Relaxed structures: P-3m1 Ni2In3(0001) on P6/mmm HfB2(10-11)

4 cells of Ni2In3(0001) on 5 of HfB2(10-11), with [2-1-10] along [10-1-2]; the film is strained by +3.3% and +0.7% in the plane and −0.7% along its normal. The learned potential PET-MAD placed the film on the substrate, for up to three pairs of terminations. DFT then relaxed up to 6 Å on each side of the interface, with the rest of the substrate held and the rest of the film rigid, and the same atoms of each slab alone.

The interface (60 B, 30 Hf, 36 In and 24 Ni atoms), relaxed in r2SCAN+rVV10:
150
Lattice="0 8.8179 0 -7.8319 -4.4089 0 0 0 40.32" pbc="T T F"
B -7.83 -2.134 6.548
B -4.697 -2.134 6.548
B -6.264 2.275 6.548
B -3.131 2.275 6.548
B -1.565 6.684 6.548
Hf -7.831 0.425 6.805
Hf -4.698 0.425 6.805
Hf -1.565 0.425 6.805
Hf -6.265 4.834 6.805
Hf -3.132 4.834 6.805
B -6.264 -1.507 7.028
B -3.131 -1.507 7.028
B -7.83 2.902 7.028
B -4.697 2.902 7.028
B -1.565 2.902 7.028
B -6.266 -0.364 8.558
B -3.133 -0.364 8.558
B -4.699 4.045 8.558
B -1.566 4.045 8.558
B 0 8.454 8.558
Hf -4.7 -2.281 8.944
Hf -6.266 2.128 8.944
Hf -3.133 2.128 8.944
Hf -0.001 2.128 8.944
Hf -1.567 6.537 8.944
B -4.7 0.213 9.243
B -1.567 0.213 9.243
B -6.266 4.622 9.243
B -3.134 4.622 9.243
B -0.001 4.622 9.243
B -6.265 -3.082 10.694
B -4.699 1.327 10.694
B -1.566 1.327 10.694
B -3.132 5.736 10.694
B 0 5.736 10.694
Hf -6.266 -0.593 11.045
Hf -3.133 -0.593 11.045
Hf -4.699 3.816 11.045
Hf -1.566 3.816 11.045
Hf 0 8.225 11.045
B -4.699 -2.526 11.393
B -6.266 1.883 11.393
B -3.133 1.883 11.393
B 0 1.883 11.393
B -1.566 6.292 11.393
B -4.699 -1.413 12.819
B -6.266 2.996 12.819
B -3.133 2.996 12.819
B 0 2.996 12.819
B -1.566 7.405 12.819
Hf -6.265 -3.34 13.184
Hf -4.697 1.071 13.171
Hf -1.561 1.073 13.177
Hf -3.132 5.476 13.171
Hf -0.001 5.482 13.174
B -6.267 -0.846 13.527
B -3.13 -0.842 13.518
B -7.827 3.563 13.527
B -4.698 3.561 13.526
B -1.559 3.564 13.523
B -6.268 0.265 14.969
B -3.132 0.265 14.969
B 0 0.26 14.995
B -4.7 4.67 14.986
B -1.567 4.672 14.973
Hf -4.697 -1.666 15.293
Hf 0 2.749 15.337
Hf -6.264 2.752 15.307
Hf -3.119 2.763 15.297
Hf -1.574 7.174 15.29
B -4.696 0.837 15.657
B -1.557 0.835 15.69
B -6.264 5.235 15.7
B -3.13 5.247 15.67
B -0.001 5.248 15.677
B -6.254 -2.461 17.142
B -4.693 1.965 17.087
B -3.134 6.366 17.13
B -0.017 6.387 17.107
B -1.561 1.945 17.158
Hf -6.26 0.006 17.439
Hf -3.174 0.07 17.412
Hf -1.541 4.484 17.438
Hf -0.012 0.005 17.49
Hf -4.665 4.439 17.455
B -4.676 -1.845 17.726
B -6.256 2.49 17.699
B -3.133 2.514 17.681
B -1.576 6.947 17.677
B -0.009 2.539 17.839
In -6.194 -2.992 19.676
Ni -0.011 3.607 19.66
In -6.268 1.605 19.834
In -2.749 3.362 19.824
In -2.047 -0.945 19.857
Ni -3.594 1.182 20.94
Ni -3.694 5.716 20.893
Ni -7.46 3.684 20.958
In -5.039 -0.855 21.441
In -1.039 5.639 21.442
In -1.007 1.424 21.5
In -4.963 3.55 21.758
Ni -6.288 -3.037 22.303
Ni -2.405 -0.918 22.332
Ni -6.309 1.364 22.344
Ni -2.367 3.508 22.34
In -7.582 -0.853 23.33
In -7.659 3.533 23.448
In -3.655 5.771 23.434
In -3.664 1.282 23.454
In -6.26 -3.073 24.945
In -2.344 -0.869 24.945
In -6.26 1.336 24.945
In -2.344 3.541 24.945
Ni -7.566 -0.869 26.068
Ni -3.65 1.335 26.068
Ni -7.566 3.54 26.068
Ni -3.65 5.744 26.068
In -4.966 -0.87 26.798
In -1.05 1.335 26.798
In -4.966 3.54 26.798
In -1.05 5.744 26.798
Ni -6.28 -3.073 27.53
Ni -2.364 -0.868 27.53
Ni -6.28 1.336 27.53
Ni -2.364 3.541 27.53
In -7.589 -0.869 28.653
In -3.673 1.336 28.653
In -7.589 3.54 28.653
In -3.673 5.745 28.653
In -6.249 -3.073 30.179
In -2.333 -0.869 30.179
In -6.249 1.336 30.179
In -2.333 3.54 30.179
Ni -7.55 -0.871 31.222
Ni -3.635 1.334 31.222
Ni -7.55 3.539 31.222
Ni -3.635 5.743 31.222
In -4.95 -0.87 32.074
In -1.034 1.335 32.074
In -4.95 3.539 32.074
In -1.034 5.744 32.074
Ni -6.267 -3.072 32.752
Ni -2.351 -0.867 32.752
Ni -6.267 1.337 32.752
Ni -2.351 3.542 32.752
In -7.546 -0.868 33.833
In -3.63 1.337 33.833
In -7.546 3.541 33.833
In -3.63 5.745 33.833

The strained slab of P-3m1 Ni2In3(0001) alone (36 In and 24 Ni atoms), relaxed in r2SCAN+rVV10:
60
Lattice="0 8.8179 0 -7.8319 -4.4089 0 0 0 28" pbc="T T F"
In -6.277 -3.019 6.974
In -2.361 -0.814 6.974
In -6.277 1.391 6.974
In -2.364 3.595 6.974
Ni -7.562 -0.816 8.009
Ni -3.648 1.39 8.009
Ni -7.566 3.593 8.009
Ni -3.648 5.797 8.009
In -4.971 -0.818 8.725
In -1.056 1.387 8.724
In -4.974 3.591 8.727
In -1.056 5.794 8.724
Ni -6.289 -3.02 9.575
Ni -2.371 -0.817 9.575
Ni -6.29 1.387 9.575
Ni -2.375 3.591 9.575
In -7.594 -0.817 10.596
In -3.677 1.387 10.595
In -7.593 3.592 10.595
In -3.677 5.796 10.595
In -6.257 -3.022 12.149
In -2.341 -0.817 12.149
In -6.257 1.387 12.149
In -2.341 3.592 12.149
Ni -7.563 -0.818 13.272
Ni -3.647 1.387 13.272
Ni -7.563 3.591 13.272
Ni -3.647 5.796 13.272
In -4.963 -0.818 14.001
In -1.047 1.386 14.001
In -4.963 3.591 14.001
In -1.047 5.795 14.001
Ni -6.277 -3.021 14.733
Ni -2.361 -0.817 14.733
Ni -6.277 1.388 14.733
Ni -2.361 3.592 14.733
In -7.586 -0.818 15.856
In -3.67 1.387 15.856
In -7.586 3.591 15.856
In -3.67 5.796 15.856
In -6.246 -3.022 17.383
In -2.33 -0.817 17.383
In -6.246 1.387 17.383
In -2.33 3.592 17.383
Ni -7.548 -0.819 18.425
Ni -3.632 1.385 18.425
Ni -7.548 3.59 18.425
Ni -3.632 5.794 18.425
In -4.948 -0.818 19.277
In -1.032 1.386 19.277
In -4.948 3.591 19.277
In -1.032 5.795 19.277
Ni -6.264 -3.02 19.956
Ni -2.349 -0.816 19.956
Ni -6.264 1.389 19.956
Ni -2.349 3.593 19.956
In -7.543 -0.816 21.037
In -3.627 1.388 21.037
In -7.543 3.592 21.037
In -3.627 5.797 21.037
